Relaxed crystal structures

Al6WO12 (R-3), relaxed in r2SCAN:
{"group": "R-3", "cell": {"a": 5.192, "c": 27.734}, "sites": [["Al", "18f", 0.3324, -0.0001, 0.1009], ["W", "3a", 0, 0, 0], ["O", "18f", 0.2967, -0.0003, 0.0406], ["O", "18f", 0.663, 0.0003, 0.1214]]}

In6WO12 (R-3), relaxed in r2SCAN:
{"group": "R-3", "cell": {"a": 6.362, "c": 26.005}, "sites": [["In", "18f", 0.3243, -0.0035, 0.1144], ["W", "3a", 0, 0, 0], ["O", "18f", 0.2383, -0.0176, 0.0415], ["O", "18f", 0.6542, 0.0081, 0.1329]]}

B6TeO12 (R-3), relaxed in r2SCAN:
{"group": "R-3", "cell": {"a": 10.801, "c": 6.801}, "sites": [["B", "18f", 0.2614, 0.2669, 0.8729], ["Te", "3a", 0, 0, 0], ["O", "18f", 0.1403, 0.1413, 0.8256], ["O", "18f", 0.3031, 0.3021, 0.0632]]}

B6TeO12 (R-3), relaxed in r2SCAN:
{"group": "R-3", "cell": {"a": 7.976, "c": 14.577}, "sites": [["B", "18f", 0.1974, 0.3349, 0.5317], ["Te", "3a", 0, 0, 0], ["O", "18f", 0.3276, 0.4667, 0.5922], ["O", "18f", 0.0059, 0.2733, 0.5337]]}

PdSi12As6 (R-3), relaxed in r2SCAN:
{"group": "R-3", "cell": {"a": 6.452, "c": 33.812}, "sites": [["Pd", "3a", 0, 0, 0], ["As", "18f", 0.3248, -0.0001, 0.0523], ["Si", "18f", 0.6647, 0.0001, 0.0845], ["Si", "18f", 0.6661, 0.0003, 0.1542]]}

MoSi12As6 (R-3), relaxed in r2SCAN:
{"group": "R-3", "cell": {"a": 6.499, "c": 34.237}, "sites": [["Mo", "3a", 0, 0, 0], ["As", "18f", 0.327, 0.0007, 0.0543], ["Si", "18f", 0.6703, -0.0006, 0.0857], ["Si", "18f", 0.6676, -0.0005, 0.1546]]}

MoSi12As6 (R-3), no spin, relaxed in r2SCAN:
{"group": "R-3", "cell": {"a": 6.459, "c": 33.634}, "sites": [["Mo", "3a", 0, 0, 0], ["As", "18f", 0.3131, -0.0003, 0.0516], ["Si", "18f", 0.661, 0.0011, 0.0835], ["Si", "18f", 0.6631, 0.0022, 0.1543]]}

Mn6TeO12 (R-3), relaxed in r2SCAN:
{"group": "R-3", "cell": {"a": 8.645, "c": 9.206}, "sites": [["Mn", "18f", 0.0238, 0.2487, 0.6583], ["Te", "3a", 0, 0, 0], ["O", "18f", -0.0018, 0.185, 0.8851], ["O", "18f", 0.0142, 0.202, 0.3745]]}

Cu6WO12 (R-3), relaxed in r2SCAN:
{"group": "R-3", "cell": {"a": 8.394, "c": 10.383}, "sites": [["Cu", "18f", 0.0212, 0.2458, 0.6375], ["W", "3a", 0, 0, 0], ["O", "18f", -0.0339, 0.1674, 0.8957], ["O", "18f", 0.016, 0.2032, 0.3618]]}

Ag6TeO12 (R-3), relaxed in r2SCAN:
{"group": "R-3", "cell": {"a": 9.178, "c": 9.607}, "sites": [["Ag", "18f", 0.0369, 0.2601, 0.6628], ["Te", "3a", 0, 0, 0], ["O", "18f", -0.0146, 0.1653, 0.8853], ["O", "18f", 0.0112, 0.2087, 0.3812]]}

Mn6WO12 (R-3), relaxed in r2SCAN:
{"group": "R-3", "cell": {"a": 9.155, "c": 8.079}, "sites": [["Mn", "18f", 0.0377, 0.251, 0.6441], ["W", "3a", 0, 0, 0], ["O", "18f", 0.0217, 0.1812, 0.8672], ["O", "18f", 0.0061, 0.2228, 0.3975]]}

Mn6TeO12 (R-3), relaxed in HSE06:
{"group": "R-3", "cell": {"a": 8.615, "c": 9.331}, "sites": [["Mn", "18f", 0.0239, 0.2491, 0.6591], ["Te", "3a", 0, 0, 0], ["O", "18f", -0.0036, 0.1835, 0.8875], ["O", "18f", 0.0151, 0.2026, 0.3722]]}
